Relaxed structures from a DFT study of CH3CH2CH2CH adsorbed on Al-terminated RuAl(100)

They can include metastable forms and reference structures, such as a clean host or a free molecule. Learned potentials proposed many of the starting structures, and made any amorphous part.

A slab (Al48C4H8Ru36), relaxed in rev-vdW-DF2 with the first 48 atoms held:
96
Lattice="10.7907 0 0 -4.1503 9.9606 0 0 0 27.5" pbc="T T F"
Al 0 0 6
Al 4.15 0.83 6
Al 8.3 1.66 6
Al 1.66 2.49 6
Al 5.81 3.32 6
Al -0.83 4.15 6
Al 3.32 4.98 6
Al 7.471 5.81 6
Al 0.83 6.64 6
Al 4.98 7.471 6
Al -1.66 8.3 6
Al 2.49 9.131 6
Ru 2.075 0.415 7.496
Ru 6.225 1.245 7.496
Ru -0.415 2.075 7.496
Ru 3.735 2.905 7.496
Ru 7.886 3.735 7.496
Ru 1.245 4.565 7.496
Ru 5.395 5.395 7.496
Ru -1.245 6.225 7.496
Ru 2.905 7.056 7.496
Ru 7.055 7.886 7.496
Ru 0.415 8.716 7.496
Ru 4.565 9.546 7.496
Al 0 0 8.993
Al 4.15 0.83 8.993
Al 8.3 1.66 8.993
Al 1.66 2.49 8.993
Al 5.81 3.32 8.993
Al -0.83 4.15 8.993
Al 3.32 4.98 8.993
Al 7.471 5.81 8.993
Al 0.83 6.64 8.993
Al 4.98 7.471 8.993
Al -1.66 8.3 8.993
Al 2.49 9.131 8.993
Ru 2.075 0.415 10.489
Ru 6.225 1.245 10.489
Ru -0.415 2.075 10.489
Ru 3.735 2.905 10.489
Ru 7.886 3.735 10.489
Ru 1.245 4.565 10.489
Ru 5.395 5.395 10.489
Ru -1.245 6.225 10.489
Ru 2.905 7.056 10.489
Ru 7.055 7.886 10.489
Ru 0.415 8.716 10.489
Ru 4.565 9.546 10.489
Al 4.145 0.846 11.979
Al 8.306 1.644 11.978
Al 1.666 2.498 11.982
Al 5.814 3.295 11.961
Al -0.812 4.152 11.979
Al 3.305 4.96 11.98
Al 7.495 5.817 11.963
Al 0.806 6.635 11.963
Al 4.994 7.492 11.981
Al -1.678 8.299 11.98
Al 2.486 9.154 11.962
Al 6.636 9.951 11.983
Ru 5.403 5.39 13.411
Ru 2.897 7.061 13.419
Ru 2.071 0.417 13.533
Ru 6.226 1.243 13.528
Ru -0.411 2.072 13.53
Ru 7.898 3.728 13.532
Ru -1.244 6.225 13.53
Ru 0.403 8.723 13.538
Ru 3.738 2.952 13.576
Ru 1.286 4.583 13.576
Ru 7.012 7.863 13.585
Ru 4.563 9.504 13.573
Al 4.149 0.857 14.794
Al 8.301 1.637 14.793
Al 1.664 2.495 14.811
Al 5.819 3.344 14.777
Al -0.807 4.158 14.793
Al 7.449 5.79 14.785
Al 0.854 6.654 14.784
Al -1.684 8.291 14.795
Al 2.487 9.104 14.783
Al 6.636 9.957 14.811
Al 3.396 5.096 15.027
Al 4.901 7.365 15.025
C 4.184 6.217 16.554
H 6.048 5.208 17.029
H 3.363 6.751 17.077
H 4.168 3.664 17.642
C 5.139 5.587 17.56
H 5.527 6.342 18.273
C 4.561 4.411 18.358
H 6.433 3.357 18.719
H 3.688 4.767 18.933
C 5.577 3.753 19.289
H 5.134 2.919 19.852
H 5.973 4.476 20.019

A slab (Al48C4H8Ru36), relaxed in rev-vdW-DF2 with the first 48 atoms held:
96
Lattice="10.7907 0 0 -4.1503 9.9606 0 0 0 27.5" pbc="T T F"
Al 0 0 6
Al 4.15 0.83 6
Al 8.3 1.66 6
Al 1.66 2.49 6
Al 5.81 3.32 6
Al -0.83 4.15 6
Al 3.32 4.98 6
Al 7.471 5.81 6
Al 0.83 6.64 6
Al 4.98 7.471 6
Al -1.66 8.3 6
Al 2.49 9.131 6
Ru 2.075 0.415 7.496
Ru 6.225 1.245 7.496
Ru -0.415 2.075 7.496
Ru 3.735 2.905 7.496
Ru 7.886 3.735 7.496
Ru 1.245 4.565 7.496
Ru 5.395 5.395 7.496
Ru -1.245 6.225 7.496
Ru 2.905 7.056 7.496
Ru 7.055 7.886 7.496
Ru 0.415 8.716 7.496
Ru 4.565 9.546 7.496
Al 0 0 8.993
Al 4.15 0.83 8.993
Al 8.3 1.66 8.993
Al 1.66 2.49 8.993
Al 5.81 3.32 8.993
Al -0.83 4.15 8.993
Al 3.32 4.98 8.993
Al 7.471 5.81 8.993
Al 0.83 6.64 8.993
Al 4.98 7.471 8.993
Al -1.66 8.3 8.993
Al 2.49 9.131 8.993
Ru 2.075 0.415 10.489
Ru 6.225 1.245 10.489
Ru -0.415 2.075 10.489
Ru 3.735 2.905 10.489
Ru 7.886 3.735 10.489
Ru 1.245 4.565 10.489
Ru 5.395 5.395 10.489
Ru -1.245 6.225 10.489
Ru 2.905 7.056 10.489
Ru 7.055 7.886 10.489
Ru 0.415 8.716 10.489
Ru 4.565 9.546 10.489
Al 0.017 0.001 11.979
Al 4.138 0.808 11.98
Al 8.324 1.665 11.962
Al 1.636 2.484 11.961
Al 5.826 3.341 11.981
Al -0.846 4.149 11.978
Al 3.317 5.006 11.963
Al 7.463 5.803 11.983
Al 0.825 6.657 11.979
Al 4.985 7.454 11.98
Al -1.655 8.309 11.982
Al 2.494 9.106 11.963
Ru 6.234 1.239 13.419
Ru 3.728 2.91 13.411
Ru -0.416 2.075 13.528
Ru 1.234 4.574 13.532
Ru -1.249 6.228 13.53
Ru 2.905 7.056 13.53
Ru 7.059 7.883 13.533
Ru 4.577 9.537 13.537
Ru 2.117 0.435 13.577
Ru 7.848 3.717 13.573
Ru 5.391 5.347 13.584
Ru 0.416 8.761 13.576
Al 0.026 0.01 14.794
Al 8.277 1.647 14.783
Al 1.679 2.507 14.778
Al -0.852 4.142 14.793
Al 3.31 4.953 14.785
Al 7.469 5.805 14.811
Al 0.828 6.665 14.793
Al 4.981 7.444 14.795
Al -1.657 8.306 14.811
Al 2.494 9.157 14.784
Al 4.229 0.945 15.027
Al 5.746 3.207 15.024
C 4.965 2.102 16.554
H 3.32 3.437 17.034
H 5.775 1.549 17.074
H 2.614 1.108 17.644
C 4.019 2.741 17.562
H 4.569 3.387 18.276
C 3.156 1.756 18.36
H 1.473 3.09 18.727
H 3.819 1.083 18.932
C 2.162 2.442 19.294
H 1.553 1.714 19.85
H 2.68 3.076 20.03

A slab (Al48C4H8Ru36), relaxed in rev-vdW-DF2 with the first 48 atoms held:
96
Lattice="10.7907 0 0 -4.1503 9.9606 0 0 0 27.5" pbc="T T F"
Al 0 0 6
Al 4.15 0.83 6
Al 8.3 1.66 6
Al 1.66 2.49 6
Al 5.81 3.32 6
Al -0.83 4.15 6
Al 3.32 4.98 6
Al 7.471 5.81 6
Al 0.83 6.64 6
Al 4.98 7.471 6
Al -1.66 8.3 6
Al 2.49 9.131 6
Ru 2.075 0.415 7.496
Ru 6.225 1.245 7.496
Ru -0.415 2.075 7.496
Ru 3.735 2.905 7.496
Ru 7.886 3.735 7.496
Ru 1.245 4.565 7.496
Ru 5.395 5.395 7.496
Ru -1.245 6.225 7.496
Ru 2.905 7.056 7.496
Ru 7.055 7.886 7.496
Ru 0.415 8.716 7.496
Ru 4.565 9.546 7.496
Al 0 0 8.993
Al 4.15 0.83 8.993
Al 8.3 1.66 8.993
Al 1.66 2.49 8.993
Al 5.81 3.32 8.993
Al -0.83 4.15 8.993
Al 3.32 4.98 8.993
Al 7.471 5.81 8.993
Al 0.83 6.64 8.993
Al 4.98 7.471 8.993
Al -1.66 8.3 8.993
Al 2.49 9.131 8.993
Ru 2.075 0.415 10.489
Ru 6.225 1.245 10.489
Ru -0.415 2.075 10.489
Ru 3.735 2.905 10.489
Ru 7.886 3.735 10.489
Ru 1.245 4.565 10.489
Ru 5.395 5.395 10.489
Ru -1.245 6.225 10.489
Ru 2.905 7.056 10.489
Ru 7.055 7.886 10.489
Ru 0.415 8.716 10.489
Ru 4.565 9.546 10.489
Al 4.165 0.851 11.981
Al 8.285 1.659 11.978
Al 1.657 2.516 11.963
Al 5.803 3.312 11.983
Al -0.835 4.167 11.979
Al 3.325 4.963 11.981
Al 7.476 5.818 11.982
Al 0.834 6.615 11.963
Al 4.997 7.471 11.979
Al -1.674 8.28 11.98
Al 2.514 9.136 11.961
Al 6.617 9.955 11.962
Ru 2.067 0.422 13.414
Ru 0.424 8.709 13.416
Ru -0.426 2.083 13.534
Ru 7.882 3.739 13.531
Ru 1.245 4.565 13.531
Ru 5.399 5.392 13.532
Ru 2.917 7.047 13.537
Ru 4.564 9.545 13.527
Ru 6.189 1.227 13.57
Ru 3.731 2.856 13.586
Ru -1.244 6.272 13.577
Ru 7.097 7.904 13.574
Al 0.019 0.015 14.777
Al 8.278 1.651 14.793
Al 1.65 2.464 14.79
Al 5.809 3.314 14.81
Al -0.832 4.176 14.794
Al 3.321 4.954 14.796
Al 7.473 5.817 14.812
Al 0.834 6.667 14.784
Al 5.006 7.479 14.793
Al 2.468 9.117 14.781
Al 4.09 0.717 15.02
Al -1.584 8.419 15.024
C -0.829 9.566 16.549
H -0.009 9 17.037
H 1.798 1.054 17.102
H -3.398 8.832 17.537
C 2.411 0.256 17.586
C -2.716 9.264 18.296
H 3.011 0.785 18.354
H -1.438 7.5 18.356
C -2.024 8.127 19.045
H -3.349 9.84 18.995
H -2.752 7.48 19.555
H -1.332 8.522 19.807

A slab (Al48C4H8Ru36), relaxed in rev-vdW-DF2 with the first 48 atoms held:
96
Lattice="10.7907 0 0 -4.1503 9.9606 0 0 0 27.5" pbc="T T F"
Al 0 0 6
Al 4.15 0.83 6
Al 8.3 1.66 6
Al 1.66 2.49 6
Al 5.81 3.32 6
Al -0.83 4.15 6
Al 3.32 4.98 6
Al 7.471 5.81 6
Al 0.83 6.64 6
Al 4.98 7.471 6
Al -1.66 8.3 6
Al 2.49 9.131 6
Ru 2.075 0.415 7.496
Ru 6.225 1.245 7.496
Ru -0.415 2.075 7.496
Ru 3.735 2.905 7.496
Ru 7.886 3.735 7.496
Ru 1.245 4.565 7.496
Ru 5.395 5.395 7.496
Ru -1.245 6.225 7.496
Ru 2.905 7.056 7.496
Ru 7.055 7.886 7.496
Ru 0.415 8.716 7.496
Ru 4.565 9.546 7.496
Al 0 0 8.993
Al 4.15 0.83 8.993
Al 8.3 1.66 8.993
Al 1.66 2.49 8.993
Al 5.81 3.32 8.993
Al -0.83 4.15 8.993
Al 3.32 4.98 8.993
Al 7.471 5.81 8.993
Al 0.83 6.64 8.993
Al 4.98 7.471 8.993
Al -1.66 8.3 8.993
Al 2.49 9.131 8.993
Ru 2.075 0.415 10.489
Ru 6.225 1.245 10.489
Ru -0.415 2.075 10.489
Ru 3.735 2.905 10.489
Ru 7.886 3.735 10.489
Ru 1.245 4.565 10.489
Ru 5.395 5.395 10.489
Ru -1.245 6.225 10.489
Ru 2.905 7.056 10.489
Ru 7.055 7.886 10.489
Ru 0.415 8.716 10.489
Ru 4.565 9.546 10.489
Al 0.015 0.021 11.981
Al 4.135 0.829 11.978
Al 8.297 1.686 11.963
Al 1.653 2.482 11.983
Al 5.806 3.337 11.979
Al -0.825 4.133 11.981
Al 3.326 4.988 11.982
Al 7.474 5.785 11.963
Al 0.846 6.641 11.979
Al 4.967 7.45 11.98
Al -1.637 8.306 11.962
Al 2.466 9.125 11.962
Ru 7.064 7.878 13.417
Ru 4.557 9.552 13.414
Ru 6.215 1.253 13.534
Ru 3.732 2.909 13.531
Ru 7.885 3.735 13.531
Ru 1.249 4.562 13.532
Ru -1.233 6.217 13.537
Ru 0.414 8.715 13.527
Ru 2.039 0.397 13.57
Ru -0.419 2.026 13.586
Ru 5.396 5.442 13.577
Ru 2.947 7.074 13.574
Al 4.128 0.821 14.793
Al 8.29 1.634 14.79
Al 1.659 2.484 14.81
Al 5.809 3.346 14.794
Al -0.829 4.124 14.796
Al 3.323 4.987 14.812
Al 7.474 5.837 14.784
Al 0.856 6.649 14.793
Al -1.682 8.287 14.781
Al 2.509 9.146 14.777
Al 5.056 7.59 15.025
Al 6.581 9.847 15.02
C 5.81 8.737 16.55
H 6.629 8.171 17.039
H 8.442 0.232 17.099
H 3.238 8.014 17.537
C 4.902 9.393 17.585
C 3.92 8.446 18.296
H 5.192 6.678 18.365
H 5.503 9.921 18.352
H 3.288 9.027 18.991
C 4.606 7.31 19.05
H 3.874 6.666 19.56
H 5.297 7.704 19.813

A slab (Al48C4H8Ru36), relaxed in rev-vdW-DF2 with the first 48 atoms held:
96
Lattice="10.7907 0 0 -4.1503 9.9606 0 0 0 27.5" pbc="T T F"
Al 0 0 6
Al 4.15 0.83 6
Al 8.3 1.66 6
Al 1.66 2.49 6
Al 5.81 3.32 6
Al -0.83 4.15 6
Al 3.32 4.98 6
Al 7.471 5.81 6
Al 0.83 6.64 6
Al 4.98 7.471 6
Al -1.66 8.3 6
Al 2.49 9.131 6
Ru 2.075 0.415 7.496
Ru 6.225 1.245 7.496
Ru -0.415 2.075 7.496
Ru 3.735 2.905 7.496
Ru 7.886 3.735 7.496
Ru 1.245 4.565 7.496
Ru 5.395 5.395 7.496
Ru -1.245 6.225 7.496
Ru 2.905 7.056 7.496
Ru 7.055 7.886 7.496
Ru 0.415 8.716 7.496
Ru 4.565 9.546 7.496
Al 0 0 8.993
Al 4.15 0.83 8.993
Al 8.3 1.66 8.993
Al 1.66 2.49 8.993
Al 5.81 3.32 8.993
Al -0.83 4.15 8.993
Al 3.32 4.98 8.993
Al 7.471 5.81 8.993
Al 0.83 6.64 8.993
Al 4.98 7.471 8.993
Al -1.66 8.3 8.993
Al 2.49 9.131 8.993
Ru 2.075 0.415 10.489
Ru 6.225 1.245 10.489
Ru -0.415 2.075 10.489
Ru 3.735 2.905 10.489
Ru 7.886 3.735 10.489
Ru 1.245 4.565 10.489
Ru 5.395 5.395 10.489
Ru -1.245 6.225 10.489
Ru 2.905 7.056 10.489
Ru 7.055 7.886 10.489
Ru 0.415 8.716 10.489
Ru 4.565 9.546 10.489
Al 10.789 0 11.99
Al 4.123 0.849 11.985
Al 8.329 1.656 11.962
Al 1.672 2.484 11.983
Al 5.795 3.343 11.963
Al -0.828 4.149 11.966
Al 3.32 4.98 11.991
Al 7.469 5.812 11.966
Al 0.845 6.615 11.963
Al 4.969 7.479 11.982
Al -1.688 8.305 11.962
Al 2.517 9.111 11.984
Ru 6.231 1.249 13.408
Ru 0.411 8.708 13.407
Ru -0.41 2.076 13.526
Ru 7.886 3.737 13.526
Ru 1.247 4.56 13.529
Ru 5.394 5.4 13.525
Ru -1.246 6.224 13.528
Ru 7.05 7.885 13.527
Ru 2.11 0.416 13.583
Ru 3.749 2.87 13.593
Ru 2.893 7.089 13.587
Ru 4.524 9.546 13.586
Al 10.788 0 14.791
Al 8.275 1.663 14.78
Al 1.659 2.489 14.823
Al 5.824 3.297 14.779
Al -0.823 4.145 14.795
Al 3.321 4.982 14.794
Al 7.463 5.815 14.794
Al 0.819 6.666 14.78
Al 4.981 7.471 14.819
Al -1.633 8.301 14.777
Al 4.263 0.751 15.017
Al 2.373 9.201 15.03
C 1.238 9.953 16.554
H 0.655 9.133 17.026
H 6.628 1.673 17.159
C 5.95 0.92 17.628
H 3.604 8.643 17.611
H 8.687 0.183 17.808
H 5.144 1.519 18.098
C 3.838 9.457 18.317
C 6.725 0.227 18.763
H 4.369 9.013 19.173
H 1.897 9.473 19.263
H 6.993 0.983 19.522
